Relaxed structures: NbB2 on InAs(110)

The contact is strained to fit the semiconductor's face, in one or more orientations, and the learned potential PET-MAD chose the terminations. DFT then relaxed each cell, with the semiconductor's middle held.

A periodic cell with two interfaces (As43B80In39Nb48), relaxed in r2SCAN:
210
Lattice="0 6.1079 0 -12.9569 0 0 -6.4733 1.5705 43.8683" pbc="T T T"
As -10.797 1.527 1.08
As -6.478 1.527 1.08
As -2.159 1.527 1.08
In -12.957 6.108 1.08
In -8.638 6.108 1.08
In -4.319 6.108 1.08
In -10.797 3.054 3.239
In -6.478 3.054 3.239
In -2.159 3.054 3.239
As -12.957 4.581 3.239
As -8.638 4.581 3.239
As -4.319 4.581 3.239
As -10.797 1.527 5.399
As -6.478 1.527 5.399
As -2.16 1.527 5.399
In -12.957 6.108 5.399
In -8.638 6.108 5.399
In -4.319 6.108 5.399
In -10.797 3.029 7.544
In -6.443 3.13 7.506
In -2.195 3.13 7.507
As -12.945 4.54 7.53
As -8.65 4.541 7.53
As -4.319 4.706 7.667
As -10.797 1.385 9.579
As -6.574 1.627 9.654
As -2.063 1.628 9.655
In -13.017 6.013 9.7
In -8.578 6.013 9.701
In -4.319 6.299 9.895
In -14.043 2.427 12
In -10.795 2.374 12
In -7.546 2.429 11.999
As -13.929 5.413 12.309
As -7.659 5.415 12.308
As -4.316 2.348 12.449
As -10.794 5.33 12.377
As -4.316 5.4 12.474
Nb -12.437 0.745 14.098
Nb -9.151 0.745 14.098
Nb -5.936 0.747 14.106
Nb -2.695 0.747 14.106
Nb -12.433 3.871 14.095
Nb -9.155 3.871 14.095
Nb -5.925 3.86 14.099
Nb -2.706 3.86 14.099
B -10.794 2.307 14.943
B -14.038 2.307 14.961
B -7.549 2.307 14.962
B -4.315 2.306 14.972
B -14.029 5.36 15.016
B -10.794 5.363 14.982
B -7.559 5.36 15.016
B -4.315 5.362 15.024
B -10.794 0.786 15.832
B -10.794 3.832 15.831
B -14.032 0.785 15.858
B -7.556 0.785 15.858
B -4.315 0.786 15.858
B -14.035 3.831 15.854
B -7.553 3.831 15.854
B -4.315 3.826 15.855
Nb -12.417 2.311 16.768
Nb -9.171 2.31 16.768
Nb -5.928 2.306 16.779
Nb -2.703 2.306 16.779
Nb -12.408 5.366 16.801
Nb -9.18 5.366 16.801
Nb -5.931 5.361 16.801
Nb -2.7 5.361 16.801
B -14.033 0.786 17.686
B -10.794 0.788 17.678
B -7.554 0.786 17.686
B -4.315 0.784 17.688
B -14.032 3.833 17.685
B -10.794 3.83 17.679
B -7.555 3.833 17.685
B -4.315 3.834 17.69
B -14.038 2.309 18.591
B -10.794 2.311 18.581
B -7.55 2.309 18.591
B -4.315 2.309 18.595
B -14.035 5.364 18.593
B -10.794 5.364 18.589
B -7.552 5.364 18.593
B -4.315 5.363 18.596
Nb -15.654 0.784 19.505
Nb -12.41 0.784 19.502
Nb -9.178 0.784 19.502
Nb -5.933 0.784 19.505
Nb -15.651 3.837 19.504
Nb -12.414 3.835 19.501
Nb -9.174 3.835 19.501
Nb -5.936 3.837 19.504
B -14.033 2.311 20.41
B -10.794 2.311 20.406
B -7.554 2.311 20.41
B -4.315 2.312 20.412
B -14.03 5.364 20.409
B -10.794 5.364 20.405
B -7.557 5.364 20.409
B -4.315 5.364 20.412
B -14.036 0.784 21.309
B -10.794 0.784 21.308
B -7.552 0.784 21.309
B -4.315 0.784 21.314
B -14.032 3.838 21.311
B -10.794 3.838 21.307
B -7.556 3.838 21.311
B -4.315 3.838 21.314
Nb -15.654 2.314 22.218
Nb -12.414 2.312 22.217
Nb -9.174 2.312 22.217
Nb -5.934 2.314 22.218
Nb -15.654 5.362 22.217
Nb -12.413 5.365 22.214
Nb -9.174 5.365 22.214
Nb -5.933 5.362 22.217
B -14.028 3.839 23.128
B -10.794 3.838 23.125
B -7.559 3.839 23.128
B -4.315 3.84 23.138
B -14.031 6.892 23.126
B -10.794 6.891 23.124
B -7.557 6.892 23.126
B -4.315 6.894 23.13
B -14.034 2.315 24.035
B -10.794 2.314 24.031
B -7.554 2.315 24.035
B -4.315 2.318 24.04
B -14.032 5.363 24.034
B -10.794 5.363 24.031
B -7.555 5.363 24.034
B -4.315 5.361 24.04
Nb -12.408 3.837 24.941
Nb -9.179 3.836 24.94
Nb -15.658 6.896 24.92
Nb -12.408 6.891 24.919
Nb -9.179 6.891 24.919
Nb -5.929 6.896 24.92
Nb -15.649 3.841 24.951
Nb -5.938 3.841 24.951
B -14.035 2.316 25.862
B -10.794 2.317 25.862
B -7.553 2.316 25.862
B -4.315 2.318 25.885
B -14.032 5.362 25.866
B -10.794 5.357 25.864
B -7.555 5.362 25.866
B -4.315 5.363 25.888
B -10.794 3.836 26.748
B -14.038 6.892 26.705
B -10.794 6.894 26.695
B -7.549 6.892 26.706
B -4.315 6.896 26.737
B -14.028 3.838 26.758
B -7.559 3.838 26.758
B -4.315 3.84 26.775
Nb -15.633 2.278 27.623
Nb -12.416 2.278 27.615
Nb -9.171 2.278 27.615
Nb -5.954 2.278 27.624
Nb -15.634 5.404 27.625
Nb -12.403 5.391 27.618
Nb -9.184 5.391 27.617
Nb -5.953 5.404 27.625
As -10.794 6.936 29.244
As -10.794 3.884 29.268
As -17.272 6.871 29.347
As -14.139 6.955 29.414
As -7.448 6.953 29.414
In -17.272 3.921 29.722
In -14.026 3.972 29.718
In -7.561 3.971 29.718
In -10.793 1.763 31.809
In -15.065 1.46 32.016
In -6.521 1.459 32.015
As -13.057 3.18 32.063
As -8.528 3.18 32.063
As -17.272 2.953 32.151
As -10.793 6.268 34.024
In -17.271 4.584 34.203
In -12.922 4.704 34.194
In -8.663 4.704 34.193
As -15.13 6.109 34.195
As -6.456 6.109 34.195
In -15.098 1.589 36.315
In -10.792 1.557 36.285
In -6.487 1.589 36.315
As -17.271 3.077 36.35
As -12.931 3.11 36.305
As -8.654 3.11 36.305
In -17.271 4.624 38.47
In -12.952 4.624 38.47
In -8.633 4.624 38.47
As -15.111 6.151 38.47
As -10.792 6.151 38.47
As -6.473 6.151 38.47
In -15.111 1.57 40.629
In -10.792 1.57 40.629
In -6.473 1.57 40.629
As -17.271 3.097 40.629
As -12.952 3.097 40.629
As -8.633 3.097 40.629
In -17.271 4.624 42.789
In -12.952 4.624 42.789
In -8.633 4.624 42.789
As -15.111 6.151 42.789
As -10.792 6.151 42.789
As -6.473 6.151 42.789

A periodic cell with two interfaces (As28B48In26Nb24), relaxed in r2SCAN:
126
Lattice="0 6.1079 0 -8.6379 0 0 1.8422 -1.501 41.6541" pbc="T T T"
In -4.319 0 1.08
In 0 0 1.08
As -6.478 1.527 1.08
As -2.159 1.527 1.08
In -6.478 3.054 3.239
In -2.159 3.054 3.239
As -4.319 4.581 3.239
As 0 4.581 3.239
In -4.319 0 5.399
In 0 0 5.399
As -6.478 1.527 5.399
As -2.16 1.527 5.399
In -6.494 3.055 7.532
In -2.168 3.085 7.519
As -4.339 4.542 7.522
As -0.009 4.601 7.628
As -6.426 1.5 9.644
As -2.318 1.509 9.631
In -4.366 -0.148 9.725
In -0.058 0.158 9.73
In -6.031 2.709 11.986
In -2.54 2.185 12.181
As -4.284 4.987 12.332
As 0.026 3.683 12.362
As 0.167 0.422 12.501
B -1.137 0.494 14.096
B -5.45 5.092 14.101
B -5.401 2.037 14.172
B -1.09 3.562 14.167
Nb -3.481 0.489 14.536
Nb -7.768 2.036 14.558
Nb -3.456 3.563 14.579
Nb -7.771 5.084 14.601
B -5.923 0.5 14.795
B -5.912 3.572 14.837
B -1.627 5.085 14.79
B -1.595 2.02 14.85
B -7.038 0.501 16.244
B -2.726 2.021 16.234
B -2.728 5.086 16.225
B -7.04 3.558 16.256
Nb -0.858 0.502 16.614
Nb -5.176 2.031 16.616
Nb -0.856 3.556 16.623
Nb -5.189 5.087 16.616
B -3.303 0.502 16.946
B -7.615 2.028 16.954
B -3.295 3.554 16.956
B -7.618 5.084 16.974
B -0.1 2.025 18.346
B -4.416 3.555 18.347
B -4.418 0.5 18.351
B -0.099 5.081 18.352
Nb -6.869 0.502 18.699
Nb -2.551 2.021 18.712
Nb -6.862 3.55 18.706
Nb -2.549 5.081 18.707
B -0.671 0.5 19.044
B -4.987 2.026 19.05
B -0.67 3.555 19.049
B -4.992 5.082 19.039
B -1.792 0.5 20.442
B -6.111 2.029 20.442
B -6.111 5.08 20.445
B -1.792 3.554 20.451
Nb -4.228 0.496 20.781
Nb 0.085 2.021 20.79
Nb -4.234 3.554 20.781
Nb 0.079 5.083 20.786
B -6.683 0.497 21.143
B -2.363 2.027 21.143
B -6.678 3.554 21.138
B -2.365 5.08 21.138
B 0.838 0.499 22.54
B -3.482 2.027 22.536
B 0.842 3.557 22.516
B -3.472 5.08 22.545
Nb -1.606 0.504 22.872
Nb -5.924 2.03 22.868
Nb -1.585 3.559 22.877
Nb -5.914 5.083 22.875
B 0.265 2.03 23.237
B 0.262 5.081 23.247
B -4.047 0.495 23.261
B -4.045 3.555 23.267
B -5.176 0.487 24.643
B -0.859 2.044 24.655
B -5.146 3.556 24.7
B -0.853 5.081 24.694
Nb 1 0.506 24.936
Nb -3.311 2.035 24.915
Nb 0.998 3.558 24.89
Nb -3.292 5.067 24.955
B -1.372 0.51 25.317
B -5.682 2.032 25.324
B -1.325 3.563 25.389
B -5.636 5.073 25.394
As -6.925 5 27
As -6.804 2.151 27.114
As -2.491 3.462 27.158
In -4.222 0.658 27.32
In -0.756 1.167 27.508
In -2.411 4.413 29.772
In -6.718 4.772 29.774
As -4.445 -0.011 29.874
As -0.361 -0.025 29.866
As -6.77 3.058 31.838
In -0.298 1.525 31.983
In -4.599 1.557 31.994
As -2.439 3.033 32.003
As -4.639 0.002 34.115
As -0.267 0.001 34.123
In -6.772 4.548 34.054
In -2.452 4.633 34.111
In -4.636 1.553 36.255
In -0.317 1.553 36.255
As -6.796 3.08 36.255
As -2.477 3.08 36.255
As -4.636 0.026 38.415
As -0.317 0.026 38.415
In -6.796 4.607 38.415
In -2.477 4.607 38.415
In -4.636 1.553 40.574
In -0.317 1.553 40.574
As -6.796 3.08 40.574
As -2.477 3.08 40.574
